Relaxed structures: P42/mnm MgTa2O6(100) on P4/nmm AgLaOS(001)

2 cells of MgTa2O6(100) on 5 of AgLaOS(001), with [001] along [120]; the film is strained by −1.2% and −3.7% in the plane and +3.0% along its normal. The learned potential PET-MAD placed the film on the substrate, for up to three pairs of terminations. DFT then relaxed up to 6 Å on each side of the interface, with the rest of the substrate held and the rest of the film rigid, and the same atoms of each slab alone.

The interface (20 Ag, 20 La, 16 Mg, 116 O, 20 S and 32 Ta atoms), relaxed in r2SCAN+rVV10:
224
Lattice="4.0521 8.1043 0 -8.1043 4.0521 0 0 0 51.84" pbc="T T F"
Ag -4.05 4.048 6.751
Ag 0.002 4.048 6.751
Ag -4.05 8.1 6.751
Ag 0.002 8.1 6.751
Ag -4.05 12.152 6.751
S -0.01 2.021 7.954
S -4.062 6.073 7.954
S -0.01 6.073 7.954
S -4.062 10.125 7.954
S -0.01 10.125 7.954
La -6.08 4.052 9.604
La -2.028 4.052 9.604
La 2.024 4.052 9.604
La -2.028 8.104 9.604
La 2.024 8.104 9.604
O -2.027 2.026 10.82
O -4.053 4.051 10.794
O -0.001 4.051 10.794
O -6.079 6.078 10.82
O -2.027 6.078 10.82
O 2.025 6.078 10.82
O -4.053 8.103 10.794
O -0.001 8.103 10.794
O 4.051 8.103 10.794
O -2.027 10.13 10.82
La -4.052 2.026 12.049
La 0 2.026 12.049
La -4.052 6.078 12.049
La 0 6.078 12.049
La -4.052 10.13 12.049
S -6.078 4.052 13.585
S -2.026 4.052 13.585
S 2.026 4.052 13.585
S -2.026 8.104 13.585
S 2.026 8.104 13.585
Ag 0 0 15.322
Ag -2.026 2.026 15.322
Ag -4.052 4.052 15.322
Ag 0 4.052 15.322
Ag -6.078 6.078 15.322
Ag -2.026 6.078 15.322
Ag 2.026 6.078 15.322
Ag -4.052 8.104 15.322
Ag 0 8.104 15.322
Ag -2.026 10.13 15.322
S -4.052 2.026 17.061
S 0 2.026 17.061
S -4.052 6.078 17.061
S 0 6.078 17.061
S -4.052 10.13 17.061
La -6.078 4.052 18.596
La -2.026 4.052 18.596
La 2.026 4.052 18.596
La -2.026 8.104 18.596
La 2.026 8.104 18.596
O -2.026 2.021 19.838
O -4.049 4.054 19.8
O 0.008 4.057 19.791
O -6.072 6.084 19.837
O -2.028 6.088 19.82
O -4.051 8.103 19.834
O 0.007 8.108 19.832
O 4.049 8.1 19.801
O -2.02 10.124 19.824
O 2.03 6.08 19.853
La 0.004 2.027 21.044
La -0.014 6.069 21.034
La -4.051 2.043 21.087
La -4.045 6.066 21.084
La -4.032 10.138 21.054
S -6.025 3.989 22.573
S -2.035 4.139 22.569
S -2.002 8.138 22.717
S 1.939 4.003 22.763
S 2.169 8.18 22.816
Ag -1.72 2.161 23.95
Ag -6.273 5.999 23.936
Ag 1.963 6.084 23.885
Ag -1.734 6.11 23.959
Ag -2.219 10.153 24.005
O -6.329 5.075 26.022
O -0.735 5.88 26.044
O -2.197 3.001 26.064
O -4.705 7.86 26.107
O 0.717 8.434 26.149
O -3.329 10.471 26.109
Mg -2.053 4.74 27.031
Mg -6.11 6.786 27.036
Ta -3.299 1.998 27.128
Ta -7.369 4.037 27.12
Ta -0.606 7.391 27.071
Ta -4.649 9.389 27.052
O 3.039 7.299 27.711
O -1.035 9.306 27.712
O 0.289 1.796 27.921
O -3.764 3.816 27.899
O 1.721 4.679 27.864
O -2.326 6.685 27.888
O -2.28 1.539 28.62
O -6.323 3.569 28.595
O 0.382 6.882 28.582
O -3.671 8.91 28.589
O -0.904 4.188 28.652
O -4.963 6.212 28.657
Mg 2.059 7.774 29.445
Mg -2.005 9.805 29.448
Ta -0.663 2.394 29.489
Ta -4.715 4.418 29.481
Ta 0.679 5.093 29.455
Ta -3.377 7.12 29.456
O 0.857 3.325 30.3
O -3.198 5.345 30.298
O -0.455 0.665 30.379
O -4.506 2.688 30.372
O 2.188 5.942 30.359
O -1.868 7.97 30.365
O -1.869 2.916 30.977
O -5.921 4.936 30.97
O -0.454 5.731 30.96
O -4.51 7.756 30.966
O 0.838 8.386 31.028
O -3.215 10.414 31.027
Ta -3.372 2.061 31.898
Ta -7.424 4.087 31.898
Mg -2.026 4.751 31.893
Mg -6.078 6.777 31.893
Ta -0.678 7.44 31.89
Ta -4.73 9.466 31.89
O 0.472 1.744 32.837
O -3.58 3.77 32.837
O 1.882 4.559 32.832
O -2.17 6.585 32.832
O 3.236 7.181 32.778
O -0.817 9.207 32.778
O -2.165 1.518 33.372
O -6.218 3.544 33.372
O -0.815 4.143 33.433
O -4.868 6.169 33.433
O 0.47 6.808 33.373
O -3.582 8.834 33.373
Ta -0.679 2.377 34.321
Ta -4.731 4.403 34.321
Ta 0.683 5.1 34.313
Ta -3.369 7.126 34.313
Mg 2.026 7.792 34.317
Mg -2.026 9.818 34.317
O 0.82 3.335 35.2
O -3.232 5.361 35.2
O -0.468 0.67 35.262
O -4.52 2.696 35.262
O 2.172 5.958 35.26
O -1.88 7.984 35.26
O -1.883 2.919 35.796
O -5.935 4.945 35.796
O -0.465 5.735 35.797
O -4.517 7.761 35.797
O 0.819 8.403 35.854
O -3.234 10.429 35.854
Ta -3.372 2.061 36.746
Ta -7.424 4.087 36.746
Mg -2.026 4.751 36.74
Mg -6.078 6.777 36.74
Ta -0.678 7.44 36.737
Ta -4.73 9.466 36.737
O 3.236 7.181 37.626
O -0.817 9.207 37.626
O 0.472 1.744 37.684
O -3.58 3.77 37.684
O 1.882 4.559 37.68
O -2.17 6.585 37.68
O -2.165 1.518 38.219
O -6.218 3.544 38.219
O 0.47 6.808 38.221
O -3.582 8.834 38.221
O -0.815 4.143 38.281
O -4.868 6.169 38.281
Ta -0.679 2.377 39.168
Ta -4.731 4.403 39.168
Ta 0.683 5.1 39.16
Ta -3.369 7.126 39.16
Mg 2.026 7.792 39.164
Mg -2.026 9.818 39.164
O 0.835 3.323 40.027
O -3.217 5.349 40.027
O -0.465 0.668 40.084
O -4.517 2.694 40.084
O 2.175 5.952 40.082
O -1.878 7.978 40.082
O -1.868 2.911 40.681
O -5.92 4.937 40.681
O -0.461 5.729 40.676
O -4.513 7.755 40.676
O 0.841 8.384 40.733
O -3.211 10.41 40.733
Ta -3.374 2.036 41.587
Ta -7.426 4.062 41.587
Mg -1.991 4.732 41.615
Mg -6.043 6.759 41.615
Ta -0.665 7.452 41.585
Ta -4.718 9.478 41.585
O 3.152 7.226 42.417
O -0.9 9.252 42.417
O 0.403 1.802 42.459
O -3.649 3.828 42.459
O 1.791 4.577 42.46
O -2.262 6.604 42.46
O -2.318 1.624 43.133
O -6.37 3.65 43.133
O 0.304 6.86 43.128
O -3.748 8.886 43.128
O -1.037 4.261 43.37
O -5.089 6.287 43.37
Ta -0.59 2.337 43.957
Ta -4.642 4.363 43.957
Ta 0.766 5.051 43.959
Ta -3.286 7.077 43.959
Mg 2.002 7.802 44.081
Mg -2.05 9.828 44.081
O 0.714 3.38 44.922
O -3.338 5.406 44.922
O -0.813 0.914 45.047
O -4.865 2.94 45.047
O 1.761 6.088 45.052
O -2.291 8.114 45.052

The strained slab of P42/mnm MgTa2O6(100) alone (16 Mg, 96 O and 32 Ta atoms), relaxed in r2SCAN+rVV10:
144
Lattice="4.0521 8.1043 0 -8.1043 4.0521 0 0 0 33.6" pbc="T T F"
O -2.222 3.038 7.294
O -6.275 5.064 7.293
O -0.76 5.964 7.291
O -4.812 7.99 7.292
O 0.759 8.441 7.408
O -3.292 10.467 7.409
Mg -2.007 4.759 8.258
Mg -6.06 6.785 8.258
Ta -3.246 2.011 8.366
Ta -7.299 4.037 8.366
Ta -0.551 7.399 8.364
Ta -4.603 9.425 8.364
O 3.053 7.293 8.965
O -0.999 9.319 8.965
O 0.333 1.795 9.194
O -3.719 3.821 9.194
O 1.768 4.663 9.191
O -2.284 6.689 9.191
O -2.231 1.542 9.872
O -6.283 3.568 9.872
O -0.866 4.187 9.923
O -4.918 6.214 9.923
O 0.431 6.867 9.871
O -3.621 8.893 9.871
Ta -0.629 2.386 10.745
Ta -4.681 4.412 10.745
Ta 0.717 5.077 10.74
Ta -3.335 7.103 10.74
Mg 2.093 7.773 10.712
Mg -1.959 9.799 10.712
O 0.881 3.314 11.589
O -3.171 5.34 11.589
O -0.423 0.661 11.658
O -4.475 2.687 11.658
O 2.221 5.949 11.653
O -1.831 7.975 11.654
O -1.838 2.909 12.248
O -5.89 4.935 12.248
O -0.424 5.729 12.247
O -4.476 7.755 12.247
O 0.875 8.384 12.304
O -3.177 10.411 12.304
Ta -3.336 2.06 13.171
Ta -7.388 4.086 13.171
Mg -1.99 4.75 13.166
Mg -6.042 6.776 13.166
Ta -0.642 7.439 13.163
Ta -4.694 9.465 13.163
O 0.508 1.743 14.11
O -3.544 3.769 14.11
O 1.918 4.558 14.105
O -2.134 6.584 14.105
O 3.272 7.18 14.051
O -0.781 9.206 14.051
O -2.129 1.517 14.645
O -6.182 3.543 14.645
O 0.506 6.807 14.646
O -3.546 8.833 14.646
O -0.779 4.142 14.706
O -4.832 6.168 14.706
Ta -0.643 2.376 15.594
Ta -4.695 4.402 15.594
Ta 0.719 5.099 15.586
Ta -3.333 7.125 15.586
Mg 2.062 7.791 15.59
Mg -1.99 9.817 15.59
O -0.432 0.669 16.535
O -4.484 2.695 16.535
O 0.856 3.334 16.473
O -3.196 5.36 16.473
O 2.208 5.957 16.533
O -1.844 7.983 16.533
O -1.847 2.918 17.069
O -5.899 4.944 17.069
O -0.429 5.734 17.07
O -4.481 7.76 17.07
O 0.855 8.402 17.128
O -3.198 10.428 17.128
Ta -3.336 2.06 18.019
Ta -7.388 4.086 18.019
Mg -1.99 4.75 18.013
Mg -6.042 6.776 18.013
Ta -0.642 7.439 18.01
Ta -4.694 9.465 18.01
O 3.272 7.18 18.899
O -0.781 9.206 18.899
O 0.508 1.743 18.957
O -3.544 3.769 18.957
O 1.918 4.558 18.953
O -2.134 6.584 18.953
O -2.129 1.517 19.492
O -6.182 3.543 19.492
O 0.506 6.807 19.494
O -3.546 8.833 19.494
O -0.779 4.142 19.554
O -4.832 6.168 19.554
Ta -0.643 2.376 20.441
Ta -4.695 4.402 20.441
Ta 0.719 5.099 20.433
Ta -3.333 7.125 20.433
Mg 2.062 7.791 20.437
Mg -1.99 9.817 20.437
O 0.871 3.322 21.3
O -3.181 5.348 21.3
O -0.429 0.667 21.357
O -4.481 2.693 21.357
O 2.211 5.951 21.355
O -1.842 7.977 21.355
O -0.425 5.728 21.949
O -4.477 7.754 21.949
O -1.832 2.91 21.954
O -5.884 4.936 21.954
O 0.877 8.383 22.006
O -3.175 10.409 22.006
Ta -3.338 2.035 22.86
Ta -7.39 4.061 22.86
Mg -1.955 4.731 22.888
Mg -6.007 6.758 22.888
Ta -0.629 7.451 22.858
Ta -4.682 9.477 22.858
O 0.439 1.801 23.732
O -3.613 3.827 23.732
O 1.827 4.576 23.733
O -2.226 6.603 23.733
O 3.188 7.225 23.69
O -0.864 9.251 23.69
O -2.282 1.623 24.407
O -6.334 3.649 24.407
O 0.34 6.859 24.401
O -3.712 8.885 24.401
O -1.001 4.26 24.643
O -5.053 6.286 24.643
Ta -0.553 2.336 25.23
Ta -4.606 4.362 25.23
Ta 0.802 5.05 25.232
Ta -3.25 7.076 25.232
Mg 2.038 7.801 25.354
Mg -2.014 9.826 25.354
O 0.75 3.379 26.196
O -3.302 5.405 26.196
O -0.777 0.913 26.32
O -4.829 2.939 26.32
O 1.797 6.087 26.325
O -2.255 8.113 26.325
